Relaxed structures from a DFT study of an adlayer of Cp on Si-terminated NbSi2(10-12)

They can include metastable forms and reference structures, such as a clean host or a free molecule. Learned potentials proposed many of the starting structures, and made any amorphous part.

A slab (C45H45Nb36Si80), relaxed in rev-vdW-DF2 with the first 60 atoms held:
206
Lattice="14.3393 0 0 -1.4309 14.2677 0 0 0 27.5" pbc="T T F"
Si 10.837 1.617 6
Si 6.56 2.243 6.037
Si -0.275 5.184 6
Si 9.787 5.81 6.037
Si 2.952 8.751 6
Si 13.014 9.377 6.037
Si 6.179 12.318 6
Si 1.902 12.944 6.037
Si 13.782 0.504 6.487
Si 2.67 4.071 6.487
Si 5.897 7.638 6.487
Si 9.124 11.205 6.487
Nb 8.364 0.541 6.881
Si 4.105 1.081 6.863
Nb 11.592 4.108 6.881
Si 7.332 4.648 6.863
Nb 0.479 7.675 6.881
Si 10.559 8.215 6.863
Nb 3.706 11.241 6.881
Si -0.553 11.782 6.863
Nb 0.284 2.986 7.313
Nb 3.511 6.553 7.313
Nb 6.738 10.12 7.313
Nb 9.965 13.687 7.313
Nb 1.702 0.082 7.744
Nb 4.929 3.648 7.744
Nb 8.156 7.215 7.744
Nb 11.384 10.782 7.744
Si 9.119 3.031 7.763
Si 12.346 6.598 7.763
Si 1.234 10.165 7.763
Si 4.461 13.732 7.763
Si 12.238 1.901 8.138
Si 1.126 5.468 8.138
Si 4.353 9.035 8.138
Si 7.58 12.602 8.138
Si 6.803 2.023 8.588
Si 2.526 2.649 8.626
Si 10.03 5.59 8.588
Si 5.753 6.216 8.626
Si 13.257 9.157 8.588
Si 8.981 9.783 8.626
Si 2.145 12.724 8.588
Si 12.208 13.35 8.626
Si 9.748 0.911 9.076
Si 12.975 4.478 9.076
Si 1.863 8.045 9.076
Si 5.09 11.611 9.076
Nb 4.331 0.947 9.47
Si 0.071 1.487 9.451
Nb 7.558 4.514 9.47
Si 3.298 5.054 9.451
Nb 10.785 8.081 9.47
Si 6.525 8.621 9.451
Nb -0.327 11.648 9.47
Si 9.753 12.188 9.451
Nb 10.589 3.393 9.901
Nb -0.523 6.959 9.901
Nb 2.704 10.526 9.901
Nb 5.931 14.093 9.901
Nb 11.998 0.51 10.297
Si 5.095 3.42 10.344
Nb 0.884 4.069 10.297
Si 8.32 7.02 10.32
Nb 4.133 7.636 10.297
Si 11.54 10.575 10.307
Nb 7.35 11.2 10.312
Si 0.462 14.143 10.337
Si 8.222 2.324 10.724
Si 11.453 5.864 10.701
Si 0.338 9.421 10.702
Si 3.557 12.998 10.722
Si 2.678 2.386 11.177
Si 12.836 3.113 11.163
Si 1.735 6.647 11.173
Si 4.95 10.187 11.16
Si 12.371 13.121 11.183
Si 8.187 13.763 11.169
Si 5.926 6.004 11.324
Si 9.157 9.583 11.323
Si 8.913 4.899 11.723
Si 12.169 8.481 11.695
Si 1.076 12.024 11.744
Si 5.732 1.319 11.774
Nb 0.283 1.39 11.982
Nb 3.492 4.945 12.013
Nb 6.765 8.534 12.001
Nb 9.993 12.082 12.008
Si 10.511 1.817 12.249
Si 13.668 5.412 12.17
Si 2.507 9.003 12.184
Si 5.756 12.544 12.165
Nb 9.83 7.336 12.383
Nb 13.038 10.913 12.367
Nb 3.345 0.19 12.496
Nb 6.553 3.772 12.466
Nb 8.018 0.839 12.804
Nb 0.069 7.956 12.807
Nb 3.338 11.486 12.8
Si 12.311 0.154 12.881
Si 1.119 3.774 12.91
Nb 11.177 4.443 12.889
Si 4.325 7.5 12.906
Si 7.56 11.005 12.952
Si 4.067 2.673 13.088
Si -0.492 13.414 13.133
Si 7.515 6.335 13.21
Si 10.724 9.856 13.21
Si 8.925 3.212 13.467
Si 12.15 6.856 13.483
Si 12.819 2.443 13.561
Si 0.968 10.281 13.604
Si 4.301 13.77 13.638
Si 1.665 6 13.74
Si 5.225 9.839 13.792
Si 8.317 13.329 13.757
H 4.923 5.281 14.32
C 5.903 5.06 14.737
H 1.905 12.979 14.926
C 1.156 13.753 14.882
H 2.809 8.557 15.04
H 2.943 11.211 15.05
C 6.881 6.107 15.096
C -0.303 13.508 15.093
C 2.857 0.828 15.207
C 12.224 4.275 15.165
H 12.799 5.202 15.187
C 10.38 9.581 15.162
H 5.746 2.933 15.307
C 6.296 3.87 15.331
H 6.517 7.112 15.336
H 8.898 7.876 15.292
H 9.661 10.403 15.306
C 1.991 10.646 15.29
H 11.119 12.654 15.261
H 5.803 13.019 15.314
H 10.72 0.36 15.352
H 7.608 1.408 15.432
H 3.844 1.207 15.458
C 12.894 2.971 15.466
C 9.896 8.238 15.532
H -0.638 12.574 15.55
C 4.984 13.732 15.526
C 0.619 0.51 15.589
C 1.621 1.447 15.602
C 10.876 4.154 15.572
H 10.165 4.972 15.611
C 9.061 13.568 15.587
C 1.997 5.899 15.698
C 2.236 9.231 15.672
H 13.938 3.007 15.787
H 2.572 6.836 15.774
C 11.674 9.714 15.845
C 5.432 9.838 15.794
H 12.317 10.592 15.8
H 13.918 0.657 15.86
H 1.538 2.491 15.885
H 7.098 11.403 15.919
C 10.291 12.821 15.95
C 6.855 0.809 15.957
C 7.785 5.462 16.035
C 7.454 4.134 16.145
H 3.764 4.509 16.102
H 4.583 10.495 16.053
C 11.911 2.217 16.244
H -0.091 6.651 16.207
C 6.718 10.437 16.242
C 10.72 2.89 16.253
C 10.846 7.638 16.329
C 2.746 4.798 16.353
C 0.705 5.942 16.433
H 4.507 7.882 16.549
C 11.95 8.545 16.507
C 1.276 11.196 16.48
H 8.582 5.975 16.569
C 5.345 8.575 16.581
H 1.02 12.233 16.644
C 4.063 13.295 16.598
H 12.087 1.24 16.693
H 9.8 2.514 16.696
H 3.592 12.319 16.667
H 7.958 3.401 16.768
H 10.792 6.646 16.776
C 8.229 13.506 16.817
C 1.67 8.981 16.892
H 7.264 13.993 16.939
C 6.19 1.15 17.104
H 12.852 8.338 17.083
C 7.303 9.62 17.161
C 10.178 12.374 17.234
C 1.981 4.278 17.355
C 0.702 4.969 17.387
H 1.669 8.03 17.42
C 6.444 8.471 17.38
C 1.082 10.196 17.386
C 5.363 0.033 17.508
H 6.269 2.09 17.649
H 8.251 9.803 17.665
H 10.911 11.771 17.769
C 8.904 12.807 17.773
H 2.271 3.47 18.027
H -0.119 4.737 18.067
H 6.655 7.651 18.067
H 0.576 10.306 18.345
H 4.749 0.006 18.407
H 8.545 12.599 18.781

A slab (C45H45Nb36Si80), relaxed in rev-vdW-DF2 with the first 60 atoms held:
206
Lattice="14.3393 0 0 -1.4309 14.2677 0 0 0 27.5" pbc="T T F"
Si 10.837 1.617 6
Si 6.56 2.243 6.037
Si -0.275 5.184 6
Si 9.787 5.81 6.037
Si 2.952 8.751 6
Si 13.014 9.377 6.037
Si 6.179 12.318 6
Si 1.902 12.944 6.037
Si 13.782 0.504 6.487
Si 2.67 4.071 6.487
Si 5.897 7.638 6.487
Si 9.124 11.205 6.487
Nb 8.364 0.541 6.881
Si 4.105 1.081 6.863
Nb 11.592 4.108 6.881
Si 7.332 4.648 6.863
Nb 0.479 7.675 6.881
Si 10.559 8.215 6.863
Nb 3.706 11.241 6.881
Si -0.553 11.782 6.863
Nb 0.284 2.986 7.313
Nb 3.511 6.553 7.313
Nb 6.738 10.12 7.313
Nb 9.965 13.687 7.313
Nb 1.702 0.082 7.744
Nb 4.929 3.648 7.744
Nb 8.156 7.215 7.744
Nb 11.384 10.782 7.744
Si 9.119 3.031 7.763
Si 12.346 6.598 7.763
Si 1.234 10.165 7.763
Si 4.461 13.732 7.763
Si 12.238 1.901 8.138
Si 1.126 5.468 8.138
Si 4.353 9.035 8.138
Si 7.58 12.602 8.138
Si 6.803 2.023 8.588
Si 2.526 2.649 8.626
Si 10.03 5.59 8.588
Si 5.753 6.216 8.626
Si 13.257 9.157 8.588
Si 8.981 9.783 8.626
Si 2.145 12.724 8.588
Si 12.208 13.35 8.626
Si 9.748 0.911 9.076
Si 12.975 4.478 9.076
Si 1.863 8.045 9.076
Si 5.09 11.611 9.076
Nb 4.331 0.947 9.47
Si 0.071 1.487 9.451
Nb 7.558 4.514 9.47
Si 3.298 5.054 9.451
Nb 10.785 8.081 9.47
Si 6.525 8.621 9.451
Nb -0.327 11.648 9.47
Si 9.753 12.188 9.451
Nb 10.589 3.393 9.901
Nb -0.523 6.959 9.901
Nb 2.704 10.526 9.901
Nb 5.931 14.093 9.901
Nb 11.999 0.518 10.296
Si 5.093 3.419 10.336
Nb 0.887 4.079 10.31
Si 8.302 7.013 10.306
Nb 4.128 7.634 10.298
Si 11.537 10.567 10.299
Nb 7.354 11.196 10.319
Si 0.463 14.159 10.336
Si 8.232 2.319 10.716
Si 11.453 5.861 10.708
Si 0.345 9.392 10.712
Si 3.569 13.016 10.703
Si 4.952 10.202 11.146
Si 2.673 2.381 11.179
Si 12.839 3.122 11.173
Si 1.722 6.661 11.214
Si 12.368 13.132 11.184
Si 8.189 13.761 11.172
Si 5.914 5.984 11.303
Si 9.151 9.569 11.336
Si 5.75 1.323 11.744
Si 8.913 4.898 11.737
Si 12.2 8.464 11.725
Si 1.086 12.083 11.672
Nb 0.283 1.385 11.992
Nb 3.487 4.936 12.011
Nb 6.729 8.528 11.992
Nb 9.999 12.08 12.005
Si 10.511 1.82 12.249
Si 13.662 5.47 12.222
Si 2.541 9.024 12.177
Si 5.794 12.541 12.172
Nb 13.067 10.929 12.313
Nb 6.577 3.751 12.437
Nb 9.783 7.309 12.377
Nb 3.369 0.186 12.498
Nb 8.038 0.848 12.81
Nb 3.333 11.542 12.753
Si 12.306 0.148 12.88
Si 1.079 3.762 12.91
Nb 11.201 4.473 12.9
Si 4.308 7.464 12.907
Nb 0.137 8.03 12.967
Si 7.571 10.982 12.99
Si 4.071 2.655 13.08
Si -0.474 13.397 13.134
Si 7.458 6.33 13.207
Si 10.792 9.884 13.187
Si 8.959 3.221 13.498
Si 12.778 2.424 13.561
Si 12.074 7.005 13.625
Si 1.017 10.401 13.573
Si 4.342 13.799 13.604
Si 5.132 9.801 13.726
Si 1.696 5.904 13.803
Si 8.35 13.316 13.767
H 4.949 5.011 14.183
C 5.932 4.88 14.627
C 9.673 7.405 14.839
H 2.229 8.294 14.943
C 1.189 13.562 14.939
H 9.437 6.361 15.037
H 1.886 12.735 14.994
H 12.805 5.137 15.107
C 6.752 6.026 15.074
C 11.1 7.853 15.092
C 1.29 8.802 15.147
C 10.909 9.382 15.09
C -0.277 13.388 15.115
C 2.937 0.637 15.227
H 5.916 2.749 15.221
C 12.234 4.219 15.231
H 11.263 12.829 15.19
H 5.77 12.871 15.24
C 6.374 3.734 15.276
H 6.234 6.968 15.294
C 8.815 8.439 15.351
H 10.646 0.299 15.472
H 3.934 1.001 15.457
H 7.798 1.201 15.486
C 12.901 2.904 15.476
H 7.742 8.356 15.495
H 11.694 10 15.535
H -0.674 12.459 15.525
C 5.01 13.63 15.499
C 0.685 0.414 15.588
C 1.724 1.311 15.594
C 0.077 8.231 15.629
C 9.525 9.588 15.563
C 1.314 10.23 15.577
C 9.113 13.468 15.603
H 13.96 2.913 15.747
C 10.927 4.134 15.74
H -0.118 7.17 15.727
C 5.025 9.793 15.726
H 13.984 0.612 15.822
H 1.668 2.368 15.836
H 10.233 4.962 15.84
C 1.991 5.759 15.805
H 4.166 10.479 15.822
H 9.117 10.541 15.887
H 2.265 10.675 15.877
C 10.436 12.857 15.898
C 6.986 0.652 15.98
H 4.233 5.447 15.996
C 7.607 5.471 16.119
H 2 6.826 16.09
H 11.468 7.523 16.093
C 7.412 4.113 16.195
H 3.918 7.842 16.179
H 6.69 11.284 16.235
C 11.944 2.152 16.283
C 3.241 5.12 16.28
C 10.774 2.857 16.388
C 4.737 8.511 16.427
C -0.574 9.222 16.443
C 0.153 10.383 16.445
C 6.196 10.343 16.462
C 0.933 5.053 16.582
H -0.128 5.285 16.552
H 3.504 12.292 16.575
C 4.057 13.227 16.554
H 12.129 1.163 16.7
H 8.265 6.06 16.754
C 8.319 13.201 16.832
H 9.871 2.504 16.885
H 7.929 3.435 16.87
H 12.862 9.042 17.021
H -0.067 11.276 17.027
H 7.306 13.56 17.003
C 6.347 1 17.138
C 2.949 4.163 17.204
C 10.414 12.324 17.152
C 1.511 4.127 17.396
C 5.633 8.348 17.44
C 6.538 9.484 17.46
C 4.001 14.206 17.501
H 11.234 11.796 17.64
H 6.502 1.907 17.72
H 3.672 3.546 17.739
C 9.1 12.533 17.73
H 0.986 3.471 18.091
H 5.673 7.498 18.122
H 7.367 9.615 18.155
H 3.378 14.2 18.395
H 8.795 12.215 18.727

A slab (C45H45Nb36Si80), relaxed in rev-vdW-DF2 with the first 60 atoms held:
206
Lattice="14.3393 0 0 -1.4309 14.2677 0 0 0 27.5" pbc="T T F"
Si 10.837 1.617 6
Si 6.56 2.243 6.037
Si -0.275 5.184 6
Si 9.787 5.81 6.037
Si 2.952 8.751 6
Si 13.014 9.377 6.037
Si 6.179 12.318 6
Si 1.902 12.944 6.037
Si 13.782 0.504 6.487
Si 2.67 4.071 6.487
Si 5.897 7.638 6.487
Si 9.124 11.205 6.487
Nb 8.364 0.541 6.881
Si 4.105 1.081 6.863
Nb 11.592 4.108 6.881
Si 7.332 4.648 6.863
Nb 0.479 7.675 6.881
Si 10.559 8.215 6.863
Nb 3.706 11.241 6.881
Si -0.553 11.782 6.863
Nb 0.284 2.986 7.313
Nb 3.511 6.553 7.313
Nb 6.738 10.12 7.313
Nb 9.965 13.687 7.313
Nb 1.702 0.082 7.744
Nb 4.929 3.648 7.744
Nb 8.156 7.215 7.744
Nb 11.384 10.782 7.744
Si 9.119 3.031 7.763
Si 12.346 6.598 7.763
Si 1.234 10.165 7.763
Si 4.461 13.732 7.763
Si 12.238 1.901 8.138
Si 1.126 5.468 8.138
Si 4.353 9.035 8.138
Si 7.58 12.602 8.138
Si 6.803 2.023 8.588
Si 2.526 2.649 8.626
Si 10.03 5.59 8.588
Si 5.753 6.216 8.626
Si 13.257 9.157 8.588
Si 8.981 9.783 8.626
Si 2.145 12.724 8.588
Si 12.208 13.35 8.626
Si 9.748 0.911 9.076
Si 12.975 4.478 9.076
Si 1.863 8.045 9.076
Si 5.09 11.611 9.076
Nb 4.331 0.947 9.47
Si 0.071 1.487 9.451
Nb 7.558 4.514 9.47
Si 3.298 5.054 9.451
Nb 10.785 8.081 9.47
Si 6.525 8.621 9.451
Nb -0.327 11.648 9.47
Si 9.753 12.188 9.451
Nb 10.589 3.393 9.901
Nb -0.523 6.959 9.901
Nb 2.704 10.526 9.901
Nb 5.931 14.093 9.901
Nb 11.996 0.51 10.299
Si 5.091 3.421 10.344
Nb 0.885 4.077 10.313
Si 8.324 7.02 10.327
Nb 4.131 7.635 10.298
Si 11.531 10.572 10.298
Nb 7.35 11.199 10.313
Si 0.458 14.165 10.332
Si 8.225 2.322 10.722
Si 11.454 5.873 10.7
Si 0.332 9.391 10.711
Si 3.563 13 10.717
Si 2.686 2.388 11.173
Si 12.839 3.108 11.164
Si 1.727 6.664 11.216
Si 4.949 10.185 11.152
Si 12.373 13.139 11.179
Si 8.189 13.763 11.17
Si 5.925 6 11.31
Si 9.159 9.571 11.322
Si 8.921 4.905 11.718
Si 12.197 8.474 11.712
Si 1.09 12.084 11.667
Si 5.73 1.325 11.771
Nb 0.282 1.381 11.985
Nb 3.489 4.945 12.014
Nb 6.76 8.533 11.998
Nb 9.993 12.076 12.007
Si 2.529 9.012 12.106
Si 10.516 1.81 12.245
Si 13.689 5.411 12.175
Si 5.756 12.55 12.156
Nb 13.033 10.942 12.33
Nb 9.841 7.331 12.406
Nb 3.344 0.195 12.5
Nb 6.559 3.776 12.463
Nb 8.017 0.833 12.802
Nb 3.323 11.481 12.791
Si 12.311 0.131 12.894
Si 1.121 3.72 12.924
Nb 11.18 4.438 12.876
Si 4.329 7.508 12.914
Si 7.544 11.004 12.949
Nb 0.109 7.998 12.957
Si 4.064 2.673 13.098
Si -0.493 13.407 13.147
Si 7.495 6.33 13.209
Si 10.763 9.857 13.178
Si 8.926 3.201 13.444
Si 12.175 6.829 13.494
Si 0.952 10.386 13.452
Si 12.791 2.414 13.557
Si 4.287 13.772 13.617
Si 1.617 5.868 13.789
Si 5.247 9.858 13.77
Si 8.272 13.28 13.768
H 4.936 5.239 14.233
C 5.908 5.05 14.68
H 2.247 8.282 14.704
C 1.151 13.694 14.948
H 8.807 7.789 15.043
H 1.911 12.927 14.962
C 6.811 6.138 15.105
C 10.343 9.454 15.08
H 2.981 10.748 15.095
C -0.302 13.424 15.127
C 12.095 4.221 15.153
H 12.622 5.172 15.235
C 1.564 8.999 15.159
H 9.63 10.287 15.2
C 1.912 10.45 15.229
C 2.819 0.772 15.277
H 5.794 2.917 15.252
C 6.314 3.87 15.297
H 6.4 7.13 15.305
H 11.041 12.592 15.346
H 5.796 12.994 15.27
H 7.59 1.379 15.439
C 9.794 8.113 15.367
H 10.593 0.247 15.483
H 3.796 1.193 15.49
C 12.8 2.93 15.456
C 10.733 4.051 15.514
H -0.632 12.47 15.546
C 4.974 13.699 15.5
C 0.583 0.412 15.62
H 10.011 4.857 15.598
C 8.948 13.439 15.633
C 1.569 1.368 15.652
H 13.829 2.994 15.82
C 1.941 5.788 15.766
C 5.476 9.874 15.761
H 13.873 0.545 15.864
C 6.832 0.772 15.949
H 1.456 2.412 15.927
C 11.54 9.558 15.917
H 12.199 10.424 15.938
H 4.044 4.952 16.046
H 2.234 6.834 15.965
H 7.696 10.322 15.956
H 5.134 10.908 15.951
C 10.169 12.678 15.995
C 7.683 5.525 16.092
C 11.813 2.137 16.192
C 10.601 2.768 16.175
C 7.407 4.181 16.175
C 0.607 8.748 16.155
C 2.998 4.904 16.324
C 10.618 7.502 16.289
C 6.86 9.702 16.27
H -0.259 5.838 16.404
H 0.163 7.783 16.366
C 1.173 10.948 16.376
C 0.728 5.402 16.542
H 3.612 8.742 16.474
C 4.687 8.88 16.546
H 12.011 1.162 16.636
H 9.68 2.361 16.589
C 11.691 8.392 16.622
H 3.58 12.261 16.596
C 4.046 13.242 16.555
H 8.419 6.069 16.679
H 10.496 6.512 16.724
H 7.912 3.468 16.824
H 1.246 11.955 16.776
C 8.046 13.245 16.799
C 0.371 9.941 16.88
H 7.078 13.72 16.924
C 6.151 1.098 17.091
C 6.873 8.733 17.227
C 9.985 12.1 17.218
C 2.467 4.126 17.307
H 12.481 8.162 17.334
C 1.051 4.425 17.433
C 5.525 8.217 17.392
C 3.899 14.238 17.477
H 6.215 2.035 17.643
H -0.321 10.05 17.714
H 10.693 11.455 17.737
C 8.672 12.455 17.716
H 7.749 8.398 17.783
H 3.011 3.399 17.912
H 0.366 3.942 18.13
H 5.237 7.421 18.079
H 3.27 14.203 18.366
H 8.257 12.138 18.673

A slab (C50H50Nb36Si80), relaxed in rev-vdW-DF2 with the first 60 atoms held:
216
Lattice="14.3393 0 0 -1.4309 14.2677 0 0 0 27.5" pbc="T T F"
Si 10.837 1.617 6
Si 6.56 2.243 6.037
Si -0.275 5.184 6
Si 9.787 5.81 6.037
Si 2.952 8.751 6
Si 13.014 9.377 6.037
Si 6.179 12.318 6
Si 1.902 12.944 6.037
Si 13.782 0.504 6.487
Si 2.67 4.071 6.487
Si 5.897 7.638 6.487
Si 9.124 11.205 6.487
Nb 8.364 0.541 6.881
Si 4.105 1.081 6.863
Nb 11.592 4.108 6.881
Si 7.332 4.648 6.863
Nb 0.479 7.675 6.881
Si 10.559 8.215 6.863
Nb 3.706 11.241 6.881
Si -0.553 11.782 6.863
Nb 0.284 2.986 7.313
Nb 3.511 6.553 7.313
Nb 6.738 10.12 7.313
Nb 9.965 13.687 7.313
Nb 1.702 0.082 7.744
Nb 4.929 3.648 7.744
Nb 8.156 7.215 7.744
Nb 11.384 10.782 7.744
Si 9.119 3.031 7.763
Si 12.346 6.598 7.763
Si 1.234 10.165 7.763
Si 4.461 13.732 7.763
Si 12.238 1.901 8.138
Si 1.126 5.468 8.138
Si 4.353 9.035 8.138
Si 7.58 12.602 8.138
Si 6.803 2.023 8.588
Si 2.526 2.649 8.626
Si 10.03 5.59 8.588
Si 5.753 6.216 8.626
Si 13.257 9.157 8.588
Si 8.981 9.783 8.626
Si 2.145 12.724 8.588
Si 12.208 13.35 8.626
Si 9.748 0.911 9.076
Si 12.975 4.478 9.076
Si 1.863 8.045 9.076
Si 5.09 11.611 9.076
Nb 4.331 0.947 9.47
Si 0.071 1.487 9.451
Nb 7.558 4.514 9.47
Si 3.298 5.054 9.451
Nb 10.785 8.081 9.47
Si 6.525 8.621 9.451
Nb -0.327 11.648 9.47
Si 9.753 12.188 9.451
Nb 10.589 3.393 9.901
Nb -0.523 6.959 9.901
Nb 2.704 10.526 9.901
Nb 5.931 14.093 9.901
Si 5.105 3.445 10.319
Nb 0.899 4.062 10.296
Si 8.309 7.005 10.29
Si 11.559 10.579 10.319
Nb 7.353 11.196 10.296
Si 0.424 14.139 10.29
Nb 12.019 0.495 10.369
Nb 4.133 7.628 10.369
Si 8.231 2.28 10.698
Si 11.462 5.872 10.68
Si 0.346 9.414 10.699
Si 3.577 13.005 10.68
Si 12.822 3.098 11.163
Si 5.982 6.03 11.219
Si 1.74 6.645 11.171
Si 9.171 9.553 11.25
Si 4.937 10.232 11.162
Si 12.436 13.164 11.219
Si 8.194 13.779 11.171
Si 2.717 2.419 11.251
Si 5.757 1.31 11.695
Si 12.212 8.443 11.696
Si 8.917 4.874 11.755
Si 1.033 12.008 11.754
Nb 0.312 1.471 11.938
Nb 6.766 8.604 11.938
Nb 3.543 4.907 12.102
Nb 9.997 12.04 12.102
Nb 3.342 0.13 12.331
Si 10.485 1.802 12.283
Si 13.679 5.459 12.293
Nb 9.796 7.264 12.33
Si 2.6 8.936 12.284
Si 5.794 12.592 12.293
Nb 6.461 3.836 12.517
Nb 12.915 10.971 12.517
Nb 8 0.861 12.803
Nb 11.222 4.451 12.775
Nb 0.116 7.996 12.806
Nb 3.338 11.584 12.776
Si 1.112 3.878 12.914
Si 7.568 11.011 12.913
Si 12.449 0.459 13.047
Si 4.564 7.591 13.046
Si 4.243 2.487 13.116
Si 7.49 6.428 13.095
Si 10.697 9.621 13.115
Si -0.395 13.562 13.096
Si 8.977 3.15 13.573
Si 12.072 6.872 13.595
Si 1.094 10.287 13.573
Si 4.188 14.007 13.595
Si 13.161 2.821 13.757
Si 1.799 6.208 13.753
Si 5.278 9.954 13.757
Si 8.251 13.341 13.752
C 4.852 4.891 14.133
C 11.305 12.025 14.133
H 3.817 4.55 14.384
H 10.27 11.684 14.384
C 5.103 6.358 14.464
C 11.557 13.492 14.464
C 2.866 0.815 14.797
H 1.893 1.317 14.769
C 5.888 4.119 14.833
C 6.597 6.364 14.797
C 9.318 7.949 14.797
H 8.346 8.452 14.768
C 12.341 11.252 14.834
C -1.288 13.498 14.798
C 4.064 1.749 14.86
C 10.516 8.883 14.859
H 10.309 2.058 15.148
H 2.428 9.197 15.149
H 5.818 3.119 15.241
C 6.907 4.984 15.191
H 12.27 10.253 15.241
C -0.979 12.117 15.191
C 5.182 0.777 15.322
C 11.634 7.91 15.32
H 0.509 0.028 15.444
H 4.51 6.616 15.363
H 6.963 7.163 15.443
H 10.963 13.75 15.363
H 7.963 0.949 15.484
C 9.446 2.663 15.477
H 0.083 8.071 15.453
C 1.559 9.793 15.477
H 6.072 1.252 15.731
H 3.931 2.483 15.686
H 1.911 3.558 15.708
H 12.525 8.383 15.728
H 10.385 9.617 15.685
H 8.353 10.69 15.707
H 11.959 2.446 15.78
C 13.009 2.79 15.75
H 7.786 4.69 15.764
H 12.71 5.049 15.785
C 1.826 5.832 15.756
H 4.087 9.543 15.779
C 5.127 9.917 15.751
H -0.1 11.823 15.764
H 4.77 12.167 15.771
C 8.273 12.964 15.755
H 0.73 5.914 15.874
C 9.573 7.003 15.873
H 7.177 13.048 15.872
C 1.691 14.136 15.874
C 8.322 1.855 15.984
C 0.433 8.975 15.964
C 2.299 4.481 16.138
C 8.743 11.612 16.137
C 10.893 7.01 16.222
C 3.01 14.145 16.223
C 13.128 4.175 16.284
C 5.209 11.307 16.276
H 8.824 6.375 16.351
H 0.942 13.508 16.351
H 10.525 4.357 16.544
C 9.718 3.632 16.557
C 1.816 10.751 16.569
H 2.622 11.478 16.573
H 13.801 0.89 16.738
C 13.778 1.975 16.73
C 2.561 6.735 16.689
C 5.917 9.128 16.736
C 9.011 13.865 16.688
H 10.315 0.673 16.757
H 2.43 7.809 16.76
H 5.971 8.044 16.752
H 11.363 6.377 16.974
H 3.48 13.513 16.977
C 3.22 4.586 17.14
C 9.664 11.715 17.139
C 7.918 2.349 17.192
C 0.014 9.455 17.173
C 13.876 4.158 17.421
C 5.957 11.317 17.414
C 3.379 5.986 17.484
C 9.826 13.114 17.482
C 8.802 3.443 17.554
H 3.74 3.758 17.623
C 0.891 10.548 17.555
H 10.182 10.886 17.622
C -0.07 2.791 17.703
C 6.385 9.963 17.705
H 7.102 1.971 17.808
H -0.806 9.068 17.777
H -0.175 5.024 18.019
H 6.222 12.194 18.006
H 4.037 6.374 18.261
H 10.485 13.501 18.26
H 8.739 4.012 18.481
H 0.817 11.106 18.488
H 0.512 2.476 18.569
H 6.974 9.669 18.573
